Relaxed structures: Fm-3m Pt(100) on Cmcm TiSi2(010)

8 cells of Pt(100) on 5 of TiSi2(010), with [010] along [201]; the film is strained by +1.2% and +0.1% in the plane and −1.0% along its normal. The learned potential PET-MAD placed the film on the substrate, for up to three pairs of terminations. DFT then relaxed up to 6 Å on each side of the interface, with the rest of the substrate held and the rest of the film rigid, and the same atoms of each slab alone.

The interface (Pt48Si40Ti20), relaxed in r2SCAN+rVV10:
108
Lattice="-7.0448 3.5634 0 -3.5224 -7.1268 0 0 0 38.4" pbc="T T F"
Si -8.805 -2.675 7.432
Si -5.283 -2.675 7.432
Si -1.76 -2.675 7.432
Si -5.283 0.889 7.432
Si -1.76 0.889 7.432
Ti -7.045 -4.455 8.023
Ti -3.522 -4.455 8.023
Ti -7.045 -0.892 8.023
Ti -3.522 -0.892 8.023
Ti -7.045 2.671 8.023
Si -3.52 -6.234 9.975
Si -8.805 -4.452 9.997
Si -5.282 -4.452 9.997
Si -7.043 -2.67 9.975
Si -3.52 -2.67 9.975
Si -8.805 -0.889 9.997
Si -5.282 -0.889 9.997
Si -1.76 -0.889 9.997
Si -7.043 0.893 9.975
Si -3.52 0.893 9.975
Ti -8.806 -2.672 11.992
Ti -5.284 -2.672 11.992
Ti -1.761 -2.672 11.992
Ti -5.284 0.891 11.992
Ti -1.761 0.891 11.992
Si -7.045 -4.454 12.564
Si -3.522 -4.454 12.564
Si -7.045 -0.891 12.564
Si -3.522 -0.891 12.564
Si -7.045 2.673 12.564
Si -3.522 -6.236 14.14
Si -7.045 -2.673 14.14
Si -3.522 -2.673 14.14
Si -7.045 0.891 14.14
Si -3.522 0.891 14.14
Ti -5.279 -4.451 14.708
Ti -8.808 -0.886 14.707
Ti -5.282 -0.896 14.706
Ti -1.766 -0.894 14.708
Ti -5.284 2.673 14.68
Si -7.049 -4.467 16.712
Si -3.514 -4.449 16.74
Si -8.791 -2.675 16.695
Si -5.278 -2.682 16.726
Si -1.768 -2.663 16.726
Si -7.045 -0.891 16.729
Si -3.532 -0.897 16.74
Si -5.299 0.893 16.695
Si -1.762 0.89 16.723
Si -7.041 2.684 16.712
Ti -3.452 -6.233 18.636
Ti -7.044 -2.732 18.625
Ti -7.046 0.949 18.625
Ti -3.593 0.885 18.635
Ti -3.525 -2.672 18.755
Si -5.343 -4.594 19.514
Si -8.647 -0.949 19.549
Si -1.703 -0.752 19.515
Si -5.448 -0.833 19.56
Si -5.285 2.67 19.911
Pt -3.518 -4.668 20.983
Pt -5.475 -2.689 20.978
Pt -1.574 -2.66 20.974
Pt -3.528 -0.68 20.984
Pt -6.902 -5.141 21.233
Pt -8.132 -2.551 21.237
Pt -0.146 -0.207 21.236
Pt -5.963 0.77 21.244
Pt -3.525 -2.678 23.062
Pt -7.047 -0.897 23.17
Pt -1.766 0.886 23.179
Pt -5.286 2.669 23.343
Pt -2.655 -5.355 23.361
Pt -6.17 -3.559 23.358
Pt -4.397 -0.001 23.363
Pt -7.925 1.767 23.355
Pt -7.016 -5.353 25.249
Pt -4.397 -4.441 25.218
Pt -1.783 -3.56 25.215
Pt -7.924 -2.644 25.248
Pt -5.267 -1.796 25.216
Pt -2.653 -0.916 25.218
Pt -0.035 -0.003 25.249
Pt -6.172 0.852 25.248
Pt -2.644 -5.351 27.145
Pt -6.167 -3.569 27.145
Pt -3.525 -2.679 27.145
Pt -0.883 -1.788 27.145
Pt -7.047 -0.897 27.145
Pt -4.405 -0.006 27.145
Pt -1.764 0.885 27.145
Pt -5.286 2.667 27.145
Pt -4.405 -4.461 29.086
Pt -7.927 -2.679 29.086
Pt -5.285 -1.788 29.086
Pt -2.644 -0.898 29.086
Pt -8.808 -0.007 29.086
Pt -6.166 0.884 29.086
Pt -3.524 1.775 29.086
Pt -7.047 3.557 29.086
Pt -2.644 -5.35 30.978
Pt -6.167 -3.568 30.978
Pt -3.525 -2.678 30.978
Pt -0.883 -1.787 30.978
Pt -7.047 -0.896 30.978
Pt -4.406 -0.005 30.978
Pt -1.764 0.886 30.978
Pt -5.286 2.668 30.978

The strained slab of Fm-3m Pt(100) alone (Pt48), relaxed in r2SCAN+rVV10:
48
Lattice="-7.0448 3.5634 0 -3.5224 -7.1268 0 0 0 23.04" pbc="T T F"
Pt -4.405 -4.464 6.768
Pt -7.927 -2.683 6.768
Pt -5.285 -1.792 6.767
Pt -2.643 -0.902 6.768
Pt -8.808 -0.01 6.768
Pt -6.166 0.88 6.768
Pt -3.524 1.771 6.768
Pt -7.047 3.553 6.768
Pt -6.166 -3.574 8.64
Pt -3.524 -2.684 8.64
Pt -9.689 -1.793 8.64
Pt -7.047 -0.902 8.64
Pt -4.405 -0.011 8.64
Pt -1.763 0.88 8.64
Pt -7.927 1.77 8.64
Pt -5.286 2.662 8.64
Pt -4.405 -4.466 10.558
Pt -7.928 -2.684 10.558
Pt -5.286 -1.793 10.558
Pt -2.644 -0.902 10.558
Pt -8.808 -0.012 10.558
Pt -6.166 0.879 10.558
Pt -3.525 1.77 10.558
Pt -7.047 3.552 10.558
Pt -6.167 -3.575 12.489
Pt -3.525 -2.685 12.489
Pt -9.689 -1.794 12.489
Pt -7.047 -0.903 12.489
Pt -4.405 -0.012 12.489
Pt -1.764 0.879 12.489
Pt -7.928 1.77 12.489
Pt -5.286 2.661 12.489
Pt -4.405 -4.467 14.429
Pt -7.927 -2.685 14.429
Pt -5.285 -1.795 14.429
Pt -2.643 -0.904 14.429
Pt -8.808 -0.013 14.429
Pt -6.166 0.878 14.429
Pt -3.524 1.769 14.429
Pt -7.046 3.551 14.429
Pt -6.167 -3.574 16.321
Pt -3.525 -2.683 16.321
Pt -9.689 -1.793 16.321
Pt -7.047 -0.902 16.321
Pt -4.405 -0.011 16.321
Pt -1.764 0.88 16.321
Pt -7.928 1.771 16.321
Pt -5.286 2.662 16.321

The interface (Pt48Si40Ti20), relaxed in r2SCAN+rVV10:
108
Lattice="-7.0448 3.5634 0 -3.5224 -7.1268 0 0 0 38.4" pbc="T T F"
Si -3.527 -6.234 7.607
Si -8.808 -4.448 7.622
Si -5.286 -4.448 7.622
Si -7.049 -2.671 7.607
Si -3.527 -2.671 7.607
Si -8.808 -0.885 7.622
Si -5.286 -0.885 7.622
Si -1.763 -0.885 7.622
Si -7.049 0.892 7.607
Si -3.527 0.892 7.607
Ti -8.809 -2.671 9.637
Ti -5.286 -2.671 9.637
Ti -1.764 -2.672 9.637
Ti -5.286 0.892 9.637
Ti -1.764 0.892 9.637
Si -7.048 -4.452 10.124
Si -3.525 -4.452 10.124
Si -7.048 -0.889 10.124
Si -3.525 -0.889 10.124
Si -7.048 2.674 10.124
Si -3.523 -6.236 11.741
Si -7.045 -2.673 11.741
Si -3.523 -2.673 11.741
Si -7.045 0.89 11.741
Si -3.523 0.89 11.741
Ti -5.284 -4.454 12.36
Ti -8.806 -0.891 12.36
Ti -5.284 -0.891 12.36
Ti -1.761 -0.891 12.36
Ti -5.284 2.673 12.36
Si -8.812 -2.668 14.341
Si -5.284 -2.67 14.327
Si -1.761 -2.673 14.342
Si -7.051 -0.893 14.349
Si -3.516 -0.889 14.349
Si -5.282 0.888 14.326
Si -1.755 0.887 14.341
Si -7.045 -4.455 14.355
Si -3.522 -4.452 14.354
Si -7.046 2.67 14.354
Ti -3.522 -6.236 16.331
Ti -7.071 -2.658 16.34
Ti -3.556 -2.658 16.289
Ti -7.011 0.875 16.289
Ti -3.496 0.875 16.34
Si -5.283 -0.892 16.93
Si -5.301 -4.431 16.967
Si -5.267 2.65 16.966
Si -1.716 -1.009 17.084
Si -8.851 -0.774 17.085
Si -5.21 -6.232 18.52
Si -8.881 -2.677 18.521
Si -5.282 -2.614 18.539
Si -5.286 0.832 18.535
Ti -3.562 -4.351 19.016
Ti -7.12 -0.934 18.997
Ti -3.447 -0.847 18.997
Ti -7.007 2.567 19.016
Ti -7.046 -4.455 19.077
Si -1.764 -2.674 19.914
Pt -5.288 -5.468 20.837
Pt -8.81 -3.445 20.838
Pt -6.071 -2.696 20.826
Pt -4.507 0.911 20.824
Pt -2.671 -4.493 21.302
Pt -3.567 -1.751 21.279
Pt -0.862 -0.856 21.3
Pt -7.012 -0.037 21.283
Pt -7.051 -4.457 22.898
Pt -3.529 -6.239 23.146
Pt -4.509 -3.605 23.107
Pt -7.877 -1.889 23.11
Pt -5.289 -0.894 23.144
Pt -2.702 0.101 23.108
Pt -6.069 1.818 23.106
Pt -1.768 -2.674 23.215
Pt -5.315 -5.341 25.057
Pt -2.645 -4.466 25.057
Pt -8.787 -3.573 25.057
Pt -6.171 -2.699 25.063
Pt -3.538 -1.783 25.062
Pt -0.889 -0.883 25.057
Pt -7.042 -0.003 25.061
Pt -4.408 0.912 25.063
Pt -3.528 -6.238 26.971
Pt -7.051 -4.457 26.971
Pt -4.409 -3.566 26.971
Pt -1.767 -2.675 26.971
Pt -7.931 -1.784 26.971
Pt -5.289 -0.893 26.971
Pt -2.648 -0.002 26.971
Pt -6.17 1.779 26.971
Pt -5.289 -5.348 28.912
Pt -2.647 -4.458 28.912
Pt -8.811 -3.567 28.912
Pt -6.169 -2.676 28.912
Pt -3.527 -1.785 28.912
Pt -0.886 -0.894 28.912
Pt -7.05 -0.003 28.912
Pt -4.408 0.887 28.912
Pt -3.528 -6.237 30.804
Pt -7.051 -4.456 30.804
Pt -4.409 -3.565 30.804
Pt -1.767 -2.674 30.804
Pt -7.931 -1.783 30.804
Pt -5.29 -0.892 30.804
Pt -2.648 -0.002 30.804
Pt -6.17 1.78 30.804

The interface (Pt48Si40Ti20), relaxed in r2SCAN+rVV10:
108
Lattice="-7.0448 3.5634 0 -3.5224 -7.1268 0 0 0 36" pbc="T T F"
Ti -3.526 -6.236 6.517
Ti -7.048 -2.673 6.517
Ti -3.526 -2.673 6.517
Ti -7.048 0.891 6.517
Ti -3.526 0.891 6.517
Si -5.287 -4.454 6.7
Si -8.809 -0.89 6.7
Si -5.287 -0.89 6.7
Si -1.764 -0.89 6.7
Si -5.287 2.673 6.7
Si -8.807 -2.674 8.428
Si -5.284 -2.674 8.428
Si -1.762 -2.674 8.428
Si -5.284 0.889 8.428
Si -1.762 0.889 8.428
Ti -7.044 -4.457 9.097
Ti -3.522 -4.457 9.097
Ti -7.044 -0.893 9.097
Ti -3.522 -0.893 9.097
Ti -7.044 2.67 9.097
Si -3.522 -6.236 11.05
Si -7.045 -2.673 11.05
Si -3.522 -2.673 11.05
Si -7.045 0.891 11.05
Si -3.522 0.891 11.05
Si -5.284 -4.454 11.057
Si -8.806 -0.891 11.057
Si -5.284 -0.891 11.057
Si -1.761 -0.891 11.057
Si -5.284 2.673 11.057
Ti -8.806 -2.673 13.037
Ti -5.284 -2.673 13.037
Ti -1.761 -2.673 13.037
Ti -5.284 0.891 13.037
Ti -1.761 0.891 13.037
Si -7.045 -4.454 13.589
Si -3.519 -4.454 13.602
Si -7.047 -0.89 13.602
Si -3.521 -0.891 13.602
Si -7.049 2.673 13.603
Si -3.523 -6.236 15.19
Si -7.046 -2.685 15.181
Si -3.505 -2.672 15.182
Si -7.063 0.891 15.183
Si -3.521 0.905 15.181
Ti -5.274 -4.452 15.829
Ti -8.803 -0.901 15.83
Ti -5.284 -0.89 15.773
Ti -1.766 -0.88 15.835
Ti -5.293 2.672 15.828
Si -8.875 -2.665 17.747
Si -5.063 -2.636 17.687
Si -7.003 -1.111 17.711
Si -3.566 -0.664 17.712
Si -5.506 0.857 17.684
Si -5.211 -6.243 17.754
Si -3.531 -4.533 17.77
Si -7.033 2.752 17.778
Si -7.045 -4.454 18.093
Si -1.767 -2.669 18.104
Pt -6.379 -2.639 19.591
Pt -3.57 -1.994 19.601
Pt -7.008 0.225 19.596
Pt -4.201 0.866 19.594
Pt -5.224 -5.252 19.859
Pt -2.545 -4.502 19.871
Pt -8.88 -3.643 19.856
Pt -0.992 -0.829 19.872
Pt -5.292 -0.885 21.619
Pt -3.529 -6.229 21.85
Pt -7.053 -4.448 21.803
Pt -4.431 -3.504 21.81
Pt -1.768 -2.666 21.813
Pt -7.879 -1.766 21.814
Pt -2.703 -0.004 21.817
Pt -6.151 1.735 21.809
Pt -5.299 -5.337 23.741
Pt -2.652 -4.438 23.742
Pt -8.806 -3.559 23.741
Pt -6.158 -2.647 23.739
Pt -3.55 -1.757 23.737
Pt -0.885 -0.894 23.742
Pt -7.033 -0.011 23.737
Pt -4.426 0.878 23.739
Pt -3.53 -6.23 25.65
Pt -7.053 -4.448 25.65
Pt -4.411 -3.557 25.65
Pt -1.769 -2.666 25.65
Pt -7.933 -1.775 25.65
Pt -5.291 -0.885 25.65
Pt -2.65 0.006 25.65
Pt -6.172 1.788 25.65
Pt -5.291 -5.34 27.591
Pt -2.649 -4.449 27.591
Pt -8.813 -3.558 27.591
Pt -6.171 -2.667 27.591
Pt -3.53 -1.776 27.591
Pt -0.888 -0.885 27.591
Pt -7.052 0.006 27.591
Pt -4.41 0.896 27.591
Pt -3.53 -6.229 29.483
Pt -7.053 -4.447 29.483
Pt -4.411 -3.556 29.483
Pt -1.769 -2.665 29.483
Pt -7.933 -1.774 29.483
Pt -5.292 -0.883 29.483
Pt -2.65 0.007 29.483
Pt -6.172 1.789 29.483
